Relaxed crystal structures

InVO3 (Pnma), relaxed in r2SCAN+U:
{"group": "Pnma", "cell": {"a": 5.372, "b": 7.757, "c": 5.211}, "sites": [["In", "4c", 0.0533, 0.25, 0.4867], ["V", "4a", 0, 0, 0], ["O", "4c", 0.4307, 0.25, 0.6243], ["O", "8d", 0.1933, 0.5667, 0.6843]]}
